Relaxed structures from a DFT study of SiH2Cl2 adsorbed on Si0.5Ge0.5(100)-(2×1), with one Cl on each dimer atom

They can include metastable forms and reference structures, such as a clean host or a free molecule. Learned potentials proposed many of the starting structures, and made any amorphous part.

A slab (Cl10Ge28H18Si29), relaxed in r2SCAN+rVV10 with the first 32 atoms held:
85
Lattice="11.0667 0 0 0 11.0667 0 0 0 32" pbc="T T F"
H 3.596 0.844 5.008
H 9.13 0.837 5.006
H 4.705 1.918 5.013
H 10.255 1.961 5.027
H 0.814 3.579 5.035
H 6.37 3.603 5.013
H 1.926 4.693 5.019
H 7.489 4.716 5.039
H 9.122 6.337 5.039
H 3.593 6.367 5
H 4.722 7.495 5.027
H 10.248 7.492 5.04
H 0.82 9.111 5.042
H 6.348 9.117 5.04
H 1.931 10.231 5.012
H 7.464 10.232 5.009
Ge 2.767 0 5.954
Ge 8.3 0 5.954
Si 0 2.767 5.954
Ge 5.533 2.767 5.954
Ge 2.767 5.533 5.954
Si 8.3 5.533 5.954
Si 0 8.3 5.954
Si 5.533 8.3 5.954
Si 1.383 1.383 7.337
Ge 6.917 1.383 7.337
Si 4.15 4.15 7.337
Ge 9.683 4.15 7.337
Si 1.383 6.917 7.337
Si 6.917 6.917 7.337
Ge 4.15 9.683 7.337
Ge 9.683 9.683 7.337
Si 2.726 2.804 8.668
Si 0.048 5.513 8.697
Ge 5.537 5.532 8.718
Ge 2.753 8.279 8.735
Si 8.258 8.303 8.681
Si 5.546 11.049 8.71
Ge 0 0.044 8.757
Ge 8.33 2.744 8.78
Ge 4.115 1.384 9.988
Ge 9.661 6.898 9.983
Si 1.367 4.126 10.121
Si 6.936 4.163 10.064
Si 1.398 9.699 10.055
Si 9.712 1.4 10.216
Ge 4.164 6.921 10.21
Ge 6.904 9.666 10.157
Ge 5.536 2.774 11.375
Si 8.283 5.543 11.37
Ge 11.053 8.321 11.363
Si 2.767 11.053 11.369
Si 0.034 2.767 11.563
Ge 2.729 5.49 11.593
Si 5.538 8.307 11.629
Ge 8.335 11.062 11.617
Si 1.432 1.291 12.816
Si 6.973 6.847 12.843
Si 4.1 9.769 12.843
Ge 6.833 1.418 12.937
Ge 4.22 4.1 12.943
Ge 9.654 4.232 12.857
Ge 1.294 6.964 12.916
Si 9.773 9.627 12.893
Si 5.011 0.442 14.132
Ge 3.258 2.181 14.111
Ge 7.77 3.329 14.137
Si 6.042 5.102 14.128
Si 10.55 6.036 14.148
Ge 8.815 7.78 14.089
Ge 2.247 8.878 14.092
Si 0.479 10.606 14.079
Cl 11.045 0.053 15.995
Cl 5.553 5.682 16.028
Cl 5.507 10.931 16.035
Cl 2.589 2.697 16.108
Cl 11.015 5.55 16.077
Cl 8.268 8.316 16.111
Cl 2.749 8.391 16.138
Cl 8.348 2.844 16.161
H 5.493 2.824 17.09
Si 5.126 2.623 18.498
H 4.254 1.457 18.715
Cl 4.155 4.294 19.161
Cl 6.849 2.349 19.562

A slab (Cl10Ge28H18Si29), relaxed in r2SCAN+rVV10 with the first 32 atoms held:
85
Lattice="11.0667 0 0 0 11.0667 0 0 0 32" pbc="T T F"
H 3.596 0.844 5.008
H 9.13 0.837 5.006
H 4.705 1.918 5.013
H 10.255 1.961 5.027
H 0.814 3.579 5.035
H 6.37 3.603 5.013
H 1.926 4.693 5.019
H 7.489 4.716 5.039
H 9.122 6.337 5.039
H 3.593 6.367 5
H 4.722 7.495 5.027
H 10.248 7.492 5.04
H 0.82 9.111 5.042
H 6.348 9.117 5.04
H 1.931 10.231 5.012
H 7.464 10.232 5.009
Ge 2.767 0 5.954
Ge 8.3 0 5.954
Si 0 2.767 5.954
Ge 5.533 2.767 5.954
Ge 2.767 5.533 5.954
Si 8.3 5.533 5.954
Si 0 8.3 5.954
Si 5.533 8.3 5.954
Si 1.383 1.383 7.337
Ge 6.917 1.383 7.337
Si 4.15 4.15 7.337
Ge 9.683 4.15 7.337
Si 1.383 6.917 7.337
Si 6.917 6.917 7.337
Ge 4.15 9.683 7.337
Ge 9.683 9.683 7.337
Si 2.725 2.806 8.667
Si 0.047 5.514 8.697
Ge 5.535 5.533 8.717
Ge 2.752 8.281 8.736
Si 8.259 8.301 8.682
Si 5.547 11.047 8.709
Ge 0.002 0.043 8.757
Ge 8.332 2.742 8.779
Ge 4.115 1.383 9.983
Ge 9.661 6.898 9.988
Si 1.366 4.128 10.12
Si 6.936 4.162 10.057
Si 1.399 9.701 10.062
Si 9.715 1.399 10.216
Ge 4.162 6.923 10.21
Ge 6.906 9.665 10.157
Ge 5.537 2.774 11.365
Si 8.278 5.538 11.369
Ge 11.053 8.321 11.373
Si 2.772 11.058 11.371
Si 0.035 2.767 11.563
Ge 2.727 5.493 11.593
Si 5.537 8.307 11.629
Ge 8.338 11.059 11.616
Si 1.437 1.298 12.818
Si 6.969 6.842 12.841
Si 4.104 9.771 12.844
Ge 6.832 1.416 12.925
Ge 4.219 4.098 12.93
Ge 9.65 4.228 12.856
Ge 1.296 6.966 12.928
Si 9.774 9.629 12.903
Si 5.015 0.448 14.128
Ge 3.27 2.184 14.111
Ge 7.76 3.324 14.132
Si 6.037 5.093 14.123
Ge 8.807 7.777 14.089
Ge 2.254 8.884 14.099
Si 0.483 10.617 14.082
Si 10.548 6.028 14.15
Cl 11.042 0.13 15.979
Cl 5.55 5.616 16.039
Cl 2.724 2.689 16.14
Cl 11.023 5.458 16.06
Cl 8.153 8.33 16.082
Cl 2.819 8.396 16.128
Cl 5.498 11.016 16.051
Cl 8.267 2.842 16.175
H 11.055 8.402 17.124
Si 10.679 8.2 18.529
H 9.756 7.072 18.735
Cl 9.782 9.906 19.21
Cl 1.321 7.84 19.589

A slab (Cl10Ge28H18Si29), relaxed in r2SCAN+rVV10 with the first 32 atoms held:
85
Lattice="11.0667 0 0 0 11.0667 0 0 0 32" pbc="T T F"
H 3.596 0.844 5.008
H 9.13 0.837 5.006
H 4.705 1.918 5.013
H 10.255 1.961 5.027
H 0.814 3.579 5.035
H 6.37 3.603 5.013
H 1.926 4.693 5.019
H 7.489 4.716 5.039
H 9.122 6.337 5.039
H 3.593 6.367 5
H 4.722 7.495 5.027
H 10.248 7.492 5.04
H 0.82 9.111 5.042
H 6.348 9.117 5.04
H 1.931 10.231 5.012
H 7.464 10.232 5.009
Ge 2.767 0 5.954
Ge 8.3 0 5.954
Si 0 2.767 5.954
Ge 5.533 2.767 5.954
Ge 2.767 5.533 5.954
Si 8.3 5.533 5.954
Si 0 8.3 5.954
Si 5.533 8.3 5.954
Si 1.383 1.383 7.337
Ge 6.917 1.383 7.337
Si 4.15 4.15 7.337
Ge 9.683 4.15 7.337
Si 1.383 6.917 7.337
Si 6.917 6.917 7.337
Ge 4.15 9.683 7.337
Ge 9.683 9.683 7.337
Si 2.725 2.805 8.667
Si 0.046 5.515 8.697
Ge 5.536 5.533 8.717
Ge 2.752 8.28 8.736
Si 8.259 8.301 8.683
Si 5.547 11.047 8.708
Ge 0.002 0.043 8.757
Ge 8.332 2.742 8.779
Ge 4.116 1.383 9.982
Ge 9.662 6.898 9.989
Si 1.366 4.129 10.12
Si 6.937 4.163 10.057
Si 1.399 9.7 10.061
Si 9.715 1.399 10.215
Ge 4.163 6.923 10.209
Ge 6.906 9.665 10.156
Ge 5.538 2.774 11.364
Si 8.279 5.539 11.37
Ge 11.054 8.32 11.373
Si 2.773 11.057 11.37
Si 0.035 2.768 11.561
Ge 2.728 5.494 11.592
Si 5.538 8.307 11.629
Ge 8.339 11.06 11.615
Si 1.438 1.298 12.814
Si 6.972 6.845 12.843
Si 4.105 9.771 12.844
Ge 6.833 1.417 12.924
Ge 4.221 4.098 12.928
Ge 9.651 4.229 12.857
Ge 1.297 6.966 12.929
Si 9.775 9.63 12.902
Si 5.015 0.449 14.127
Ge 3.27 2.184 14.108
Ge 7.76 3.325 14.131
Si 6.038 5.094 14.121
Ge 8.81 7.778 14.092
Ge 2.253 8.888 14.099
Si 0.483 10.62 14.077
Si 10.549 6.028 14.151
Cl 11.04 0.137 15.972
Cl 5.548 5.618 16.036
Cl 2.722 2.689 16.137
Cl 11.017 5.462 16.063
Cl 8.166 8.329 16.09
Cl 2.813 8.407 16.131
Cl 5.494 11.019 16.051
Cl 8.265 2.844 16.175
H 11.049 8.395 17.166
Si 10.693 8.287 18.587
H 9.801 7.152 18.876
Cl 9.757 10.011 19.164
Cl 1.353 8.048 19.652

A slab (Cl10Ge28H18Si29), relaxed in r2SCAN+rVV10 with the first 32 atoms held:
85
Lattice="11.0667 0 0 0 11.0667 0 0 0 32" pbc="T T F"
H 3.596 0.844 5.008
H 9.13 0.837 5.006
H 4.705 1.918 5.013
H 10.255 1.961 5.027
H 0.814 3.579 5.035
H 6.37 3.603 5.013
H 1.926 4.693 5.019
H 7.489 4.716 5.039
H 9.122 6.337 5.039
H 3.593 6.367 5
H 4.722 7.495 5.027
H 10.248 7.492 5.04
H 0.82 9.111 5.042
H 6.348 9.117 5.04
H 1.931 10.231 5.012
H 7.464 10.232 5.009
Ge 2.767 0 5.954
Ge 8.3 0 5.954
Si 0 2.767 5.954
Ge 5.533 2.767 5.954
Ge 2.767 5.533 5.954
Si 8.3 5.533 5.954
Si 0 8.3 5.954
Si 5.533 8.3 5.954
Si 1.383 1.383 7.337
Ge 6.917 1.383 7.337
Si 4.15 4.15 7.337
Ge 9.683 4.15 7.337
Si 1.383 6.917 7.337
Si 6.917 6.917 7.337
Ge 4.15 9.683 7.337
Ge 9.683 9.683 7.337
Si 2.725 2.804 8.668
Si 0.047 5.513 8.697
Ge 5.536 5.533 8.717
Ge 2.753 8.28 8.735
Si 8.258 8.301 8.682
Si 5.546 11.048 8.71
Ge 0.002 0.043 8.757
Ge 8.331 2.743 8.779
Ge 4.114 1.383 9.987
Ge 9.66 6.896 9.987
Si 1.366 4.126 10.121
Si 6.936 4.161 10.06
Si 1.401 9.701 10.059
Si 9.714 1.401 10.215
Ge 4.162 6.922 10.208
Ge 6.904 9.665 10.156
Ge 5.537 2.774 11.369
Si 8.28 5.537 11.371
Ge 11.055 8.32 11.364
Si 2.769 11.056 11.376
Si 0.034 2.766 11.566
Ge 2.728 5.491 11.591
Si 5.536 8.306 11.628
Ge 8.336 11.062 11.612
Si 1.434 1.296 12.824
Si 6.967 6.843 12.84
Si 4.104 9.769 12.848
Ge 6.833 1.415 12.928
Ge 4.219 4.099 12.935
Ge 9.652 4.228 12.862
Ge 1.294 6.963 12.92
Si 9.773 9.629 12.89
Si 5.015 0.446 14.131
Ge 3.269 2.182 14.113
Ge 7.762 3.324 14.135
Si 6.04 5.094 14.125
Si 10.544 6.037 14.148
Ge 8.808 7.781 14.077
Ge 2.247 8.88 14.092
Si 0.478 10.609 14.078
Cl 11.034 0.071 15.99
Cl 5.561 5.626 16.042
Cl 2.712 2.685 16.141
Cl 10.996 5.536 16.078
Cl 8.213 8.336 16.081
Cl 2.768 8.395 16.137
Cl 5.5 11.006 16.052
Cl 8.275 2.842 16.178
H 11.057 8.381 17.672
Si 10.446 8.434 19.01
Cl 9.225 10.07 19.113
Cl 9.363 6.73 19.307
H 0.379 8.541 20.087
